Relaxed structures: AgHg2AlS4

In AgHg2AlS4, one Ag atom in 5 was replaced by Zn, Cd or Pb. All runs used one cell of 40 atoms, in which the atoms and the lattice relaxed.

AgHg2AlS4 (I-42m), relaxed in BLYP (SIESTA):
{"group": "I-42m", "cell": {"a": 6.054, "c": 11.378}, "sites": [["Ag", "2a", 0, 0, 0], ["Al", "2b", 0, 0, 0.5], ["Hg", "4d", 0, 0.5, 0.25], ["S", "8i", 0.2273, 0.2273, 0.3869]]}

Zn substituting for Ag in AgHg2AlS4 (I-42m), 1 in 5, relaxed in r2SCAN (our DFT code):
{"group": "I-4", "cell": {"a": 12.928, "c": 11.272}, "sites": [["Ag", "8g", 0.092, 0.304, 0.4964], ["Al", "2b", 0, 0, 0.5], ["Al", "8g", 0.1, 0.2932, 0.9978], ["Hg", "2c", 0, 0.5, 0.25], ["Hg", "2d", 0, 0.5, 0.75], ["Hg", "8g", 0.1005, 0.7954, 0.7472], ["Hg", "8g", 0.1014, 0.8039, 0.2529], ["S", "8g", 0.0365, 0.6546, 0.888], ["S", "8g", 0.0441, 0.1388, 0.6106], ["S", "8g", 0.0515, 0.1504, 0.1078], ["S", "8g", 0.0722, 0.6439, 0.3835], ["S", "8g", 0.2402, 0.2509, 0.888], ["Zn", "2a", 0, 0, 0]]}

Zn substituting for Ag in AgHg2AlS4 (I-42m), 1 in 5, relaxed in PBEsol (our DFT code):
{"group": "I-4", "cell": {"a": 12.775, "c": 11.247}, "sites": [["Ag", "8g", 0.0937, 0.3028, 0.4969], ["Al", "2b", 0, 0, 0.5], ["Al", "8g", 0.1005, 0.295, 0.9975], ["Hg", "2c", 0, 0.5, 0.25], ["Hg", "2d", 0, 0.5, 0.75], ["Hg", "8g", 0.0992, 0.7967, 0.7489], ["Hg", "8g", 0.1018, 0.8032, 0.2518], ["S", "8g", 0.0391, 0.6533, 0.8882], ["S", "8g", 0.0453, 0.1407, 0.6112], ["S", "8g", 0.0511, 0.1506, 0.1084], ["S", "8g", 0.0681, 0.6453, 0.384], ["S", "8g", 0.2426, 0.2517, 0.887], ["Zn", "2a", 0, 0, 0]]}

Zn substituting for Ag in AgHg2AlS4 (I-42m), 1 in 5, relaxed in BLYP (SIESTA):
{"group": "I-4", "cell": {"a": 13.426, "c": 11.574}, "sites": [["Ag", "8g", 0.0932, 0.3035, 0.4967], ["Al", "2b", 0, 0, 0.5], ["Al", "8g", 0.0996, 0.2941, 0.9972], ["Hg", "2c", 0, 0.5, 0.25], ["Hg", "2d", 0, 0.5, 0.75], ["Hg", "8g", 0.0994, 0.7976, 0.7481], ["Hg", "8g", 0.1027, 0.8027, 0.2528], ["S", "8g", 0.0365, 0.655, 0.8878], ["S", "8g", 0.0444, 0.1379, 0.6104], ["S", "8g", 0.051, 0.1518, 0.1083], ["S", "8g", 0.0718, 0.6436, 0.3844], ["S", "8g", 0.2391, 0.2523, 0.8877], ["Zn", "2a", 0, 0, 0]]}

Cd substituting for Ag in AgHg2AlS4 (I-42m), 1 in 5, relaxed in r2SCAN (our DFT code):
{"group": "I-4", "cell": {"a": 13.055, "c": 11.191}, "sites": [["Ag", "8g", 0.0971, 0.3015, 0.499], ["Al", "2b", 0, 0, 0.5], ["Al", "8g", 0.0996, 0.2981, 0.9986], ["Cd", "2a", 0, 0, 0], ["Hg", "2c", 0, 0.5, 0.25], ["Hg", "2d", 0, 0.5, 0.75], ["Hg", "8g", 0.0993, 0.7947, 0.7454], ["Hg", "8g", 0.1041, 0.7998, 0.2554], ["S", "8g", 0.0369, 0.6545, 0.8872], ["S", "8g", 0.0449, 0.1375, 0.6115], ["S", "8g", 0.0541, 0.1616, 0.1159], ["S", "8g", 0.066, 0.6441, 0.3867], ["S", "8g", 0.2378, 0.2524, 0.8885]]}

Cd substituting for Ag in AgHg2AlS4 (I-42m), 1 in 5, relaxed in PBEsol (our DFT code):
{"group": "I-4", "cell": {"a": 12.881, "c": 11.197}, "sites": [["Ag", "8g", 0.0979, 0.301, 0.499], ["Al", "2b", 0, 0, 0.5], ["Al", "8g", 0.1, 0.2995, 0.9982], ["Cd", "2a", 0, 0, 0], ["Hg", "2c", 0, 0.5, 0.25], ["Hg", "2d", 0, 0.5, 0.75], ["Hg", "8g", 0.0984, 0.7956, 0.7467], ["Hg", "8g", 0.1042, 0.7997, 0.2542], ["S", "8g", 0.0395, 0.6533, 0.8873], ["S", "8g", 0.046, 0.1396, 0.6117], ["S", "8g", 0.0538, 0.1613, 0.1165], ["S", "8g", 0.0627, 0.6454, 0.3866], ["S", "8g", 0.2401, 0.2526, 0.8877]]}

Cd substituting for Ag in AgHg2AlS4 (I-42m), 1 in 5, relaxed in BLYP (SIESTA):
{"group": "I-4", "cell": {"a": 13.539, "c": 11.52}, "sites": [["Ag", "8g", 0.0968, 0.3014, 0.4991], ["Al", "2b", 0, 0, 0.5], ["Al", "8g", 0.0995, 0.298, 0.9979], ["Cd", "2a", 0, 0, 0], ["Hg", "2c", 0, 0.5, 0.25], ["Hg", "2d", 0, 0.5, 0.75], ["Hg", "8g", 0.0991, 0.7958, 0.746], ["Hg", "8g", 0.1039, 0.7997, 0.2547], ["S", "8g", 0.0366, 0.6547, 0.8873], ["S", "8g", 0.045, 0.1368, 0.6114], ["S", "8g", 0.0538, 0.1616, 0.1153], ["S", "8g", 0.067, 0.6438, 0.3868], ["S", "8g", 0.2372, 0.253, 0.8883]]}

Pb substituting for Ag in AgHg2AlS4 (I-42m), 1 in 5, relaxed in r2SCAN (our DFT code):
{"group": "I-4", "cell": {"a": 13.24, "c": 11.04}, "sites": [["Ag", "8g", 0.1033, 0.2973, 0.5021], ["Al", "2b", 0, 0, 0.5], ["Al", "8g", 0.0993, 0.305, 0.0008], ["Hg", "2c", 0, 0.5, 0.25], ["Hg", "2d", 0, 0.5, 0.75], ["Hg", "8g", 0.0967, 0.7933, 0.744], ["Hg", "8g", 0.1081, 0.7942, 0.257], ["Pb", "2a", 0, 0, 0], ["S", "8g", 0.0375, 0.6538, 0.8877], ["S", "8g", 0.0462, 0.1352, 0.6136], ["S", "8g", 0.0579, 0.6452, 0.3901], ["S", "8g", 0.0582, 0.1774, 0.1285], ["S", "8g", 0.2345, 0.2553, 0.8893]]}

Pb substituting for Ag in AgHg2AlS4 (I-42m), 1 in 5, relaxed in PBEsol (our DFT code):
{"group": "I-4", "cell": {"a": 13.044, "c": 11.077}, "sites": [["Ag", "8g", 0.1036, 0.2974, 0.5014], ["Al", "2b", 0, 0, 0.5], ["Al", "8g", 0.0998, 0.3065, 0.0003], ["Hg", "2c", 0, 0.5, 0.25], ["Hg", "2d", 0, 0.5, 0.75], ["Hg", "8g", 0.0962, 0.794, 0.7454], ["Hg", "8g", 0.108, 0.7951, 0.2558], ["Pb", "2a", 0, 0, 0], ["S", "8g", 0.0401, 0.6526, 0.8878], ["S", "8g", 0.047, 0.1379, 0.6132], ["S", "8g", 0.055, 0.6466, 0.3891], ["S", "8g", 0.0582, 0.1773, 0.129], ["S", "8g", 0.237, 0.2552, 0.8887]]}

Pb substituting for Ag in AgHg2AlS4 (I-42m), 1 in 5, relaxed in BLYP (SIESTA):
{"group": "I-4", "cell": {"a": 13.698, "c": 11.435}, "sites": [["Ag", "8g", 0.102, 0.2984, 0.5023], ["Al", "2b", 0, 0, 0.5], ["Al", "8g", 0.0996, 0.3043, 0.9999], ["Hg", "2c", 0, 0.5, 0.25], ["Hg", "2d", 0, 0.5, 0.75], ["Hg", "8g", 0.098, 0.7937, 0.7439], ["Hg", "8g", 0.1061, 0.7959, 0.2566], ["Pb", "2a", 0, 0, 0], ["S", "8g", 0.0366, 0.6543, 0.8873], ["S", "8g", 0.0455, 0.1351, 0.6131], ["S", "8g", 0.0583, 0.1763, 0.1265], ["S", "8g", 0.06, 0.6449, 0.3897], ["S", "8g", 0.2345, 0.2545, 0.8893]]}
